Relaxed structures from a DFT study of a free-standing 1.89 nm thick (111) film of Al3Sc (Pm-3m); 8 atomic layers, with 3.5 F atoms/nm² adsorbed in an ordered layer on the top face

They can include metastable forms, forms that only their symmetry keeps from distorting, and reference structures, such as a clean host or a free molecule. Many lattices were held, and may come from another functional.

A film (24 Al, 1 F and 8 Sc atoms), relaxed in PBEsol:
33
Lattice="5.7793 0 0 2.8897 5.005 0 0 0 31.5" pbc="T T F"
Al 5.76 1.72 7.352
Al 4.331 4.192 7.352
Al 7.186 4.19 7.352
Sc 2.869 1.7 7.53
Al 2.868 0.008 9.801
Al 4.337 2.555 9.799
Al 7.177 2.555 9.799
Sc 5.756 0.038 9.886
Al 1.422 0.883 12.2
Al 4.31 0.88 12.201
Al 2.865 3.38 12.201
Sc 5.755 3.383 12.205
Sc 2.865 1.722 14.565
Al 5.755 1.722 14.562
Al 4.307 4.225 14.561
Al 7.202 4.226 14.559
Al 2.865 0.058 16.913
Sc 5.749 0.062 16.926
Al 4.303 2.561 16.919
Al 7.197 2.561 16.911
Al 1.425 0.903 19.265
Al 4.306 0.892 19.275
Al 2.863 3.403 19.283
Sc 5.757 3.398 19.272
Sc 2.882 1.718 21.605
Al 5.76 1.721 21.645
Al 4.26 4.237 21.613
Al 7.126 4.193 21.714
Sc 5.605 0.09 24.036
Al 7.15 2.459 24.015
Al 4.311 2.759 23.951
Al 2.676 0.093 24.124
F 3.983 0.237 25.391

A film (24 Al, 1 F and 8 Sc atoms), relaxed in PBEsol:
33
Lattice="5.7793 0 0 2.8897 5.005 0 0 0 31.5" pbc="T T F"
Al 5.781 1.696 7.361
Al 4.356 4.166 7.354
Al 7.207 4.164 7.359
Sc 2.892 1.673 7.532
Al 4.361 2.525 9.805
Al 7.201 2.523 9.807
Al 5.779 4.982 9.805
Sc 5.779 0.007 9.892
Al 1.442 0.841 12.21
Al 4.326 0.842 12.208
Al 2.885 3.341 12.21
Sc 5.775 3.343 12.212
Sc 2.882 1.677 14.572
Al 5.772 1.674 14.57
Al 4.325 4.181 14.57
Al 7.219 4.181 14.57
Al 2.88 0.01 16.921
Sc 5.77 0.01 16.938
Al 4.323 2.512 16.922
Al 7.216 2.513 16.921
Al 1.433 0.845 19.291
Al 4.331 0.844 19.291
Sc 5.771 3.349 19.27
Al 2.881 3.355 19.29
Sc 2.884 1.683 21.6
Al 5.773 1.702 21.698
Al 4.347 4.175 21.697
Al 7.202 4.176 21.696
Al 4.381 2.548 24.013
Al 7.165 2.547 24.012
Al 5.772 4.961 24.012
Sc 5.773 0.014 24.308
F 5.769 0.002 26.153

A film (24 Al, 1 F and 8 Sc atoms), relaxed in r2SCAN:
33
Lattice="5.7793 0 0 2.8897 5.005 0 0 0 31.5" pbc="T T F"
Al 5.767 1.69 7.369
Al 4.347 4.15 7.365
Al 7.188 4.15 7.365
Sc 2.878 1.661 7.523
Al 4.349 2.507 9.808
Al 7.189 2.507 9.809
Al 5.769 4.965 9.807
Sc 8.658 4.995 9.881
Al 1.436 0.822 12.212
Al 4.322 0.823 12.211
Al 2.88 3.32 12.212
Sc 5.769 3.323 12.215
Al 5.769 1.648 14.576
Sc 2.879 1.651 14.583
Al 4.323 4.154 14.579
Al 7.215 4.155 14.579
Al 4.322 2.482 16.938
Al 7.207 2.482 16.938
Sc 2.88 4.986 16.95
Al 5.767 4.991 16.947
Al 1.426 0.812 19.309
Al 4.322 0.804 19.318
Al 2.874 3.3 19.297
Sc 5.76 3.306 19.31
Sc 2.845 1.628 21.651
Al 4.295 4.143 21.683
Al 7.234 4.179 21.651
Al 5.758 1.729 21.766
Al 4.227 2.572 24.042
Al 5.91 4.841 23.971
Sc 0.062 0.084 24.098
Al 1.539 2.615 24.191
F 1.001 1.44 25.449

A film (24 Al, 1 F and 8 Sc atoms), relaxed in PBEsol:
33
Lattice="5.7793 0 0 2.8897 5.0051 0 0 0 31.5" pbc="T T F"
Al 5.781 1.693 7.364
Al 4.353 4.167 7.364
Al 7.204 4.164 7.362
Sc 2.892 1.674 7.54
Al 4.359 2.521 9.809
Al 7.198 2.521 9.809
Al 5.778 4.98 9.809
Sc 5.779 0.004 9.897
Al 1.443 0.837 12.21
Al 4.33 0.839 12.21
Al 2.888 3.336 12.21
Sc 5.777 3.339 12.219
Sc 2.884 1.669 14.576
Al 5.774 1.667 14.574
Al 4.327 4.173 14.574
Al 7.22 4.173 14.576
Al 2.882 0.002 16.933
Sc 5.776 0.002 16.942
Al 4.328 2.503 16.927
Al 7.219 2.502 16.933
Al 1.431 0.831 19.298
Al 4.319 0.834 19.285
Al 2.878 3.329 19.285
Sc 5.765 3.333 19.303
Sc 2.865 1.659 21.619
Al 7.231 4.179 21.636
Al 5.758 1.697 21.715
Al 4.345 4.145 21.715
Sc 5.772 0 24.012
Al 4.3 2.487 24.065
Al 7.196 2.588 24.075
Al 5.836 4.944 24.075
F 1.548 0.898 25.227

A film (24 Al, 1 F and 8 Sc atoms), relaxed in r2SCAN:
33
Lattice="5.7793 0 0 2.8897 5.0051 0 0 0 31.5" pbc="T T F"
Al 5.774 1.698 7.359
Al 4.354 4.158 7.359
Al 7.197 4.159 7.354
Sc 2.885 1.67 7.515
Al 4.355 2.519 9.8
Al 7.194 2.519 9.8
Al 5.775 4.977 9.8
Sc 5.774 0.001 9.871
Al 1.442 0.837 12.204
Al 4.326 0.838 12.204
Al 2.886 3.334 12.204
Sc 5.775 3.338 12.21
Sc 2.884 1.67 14.573
Al 5.774 1.667 14.571
Al 4.327 4.174 14.571
Al 7.22 4.173 14.575
Al 2.886 0.005 16.937
Sc 5.779 0.004 16.942
Al 4.333 2.506 16.928
Al 7.223 2.504 16.937
Al 1.438 0.834 19.303
Al 4.323 0.837 19.29
Al 2.882 3.332 19.29
Sc 5.769 3.335 19.316
Sc 2.873 1.663 21.633
Al 7.236 4.182 21.642
Al 5.766 1.702 21.734
Al 4.353 4.149 21.734
Sc 8.648 4.997 24.032
Al 4.297 2.485 24.069
Al 7.182 2.587 24.093
Al 5.828 4.933 24.093
F 1.569 0.91 25.204
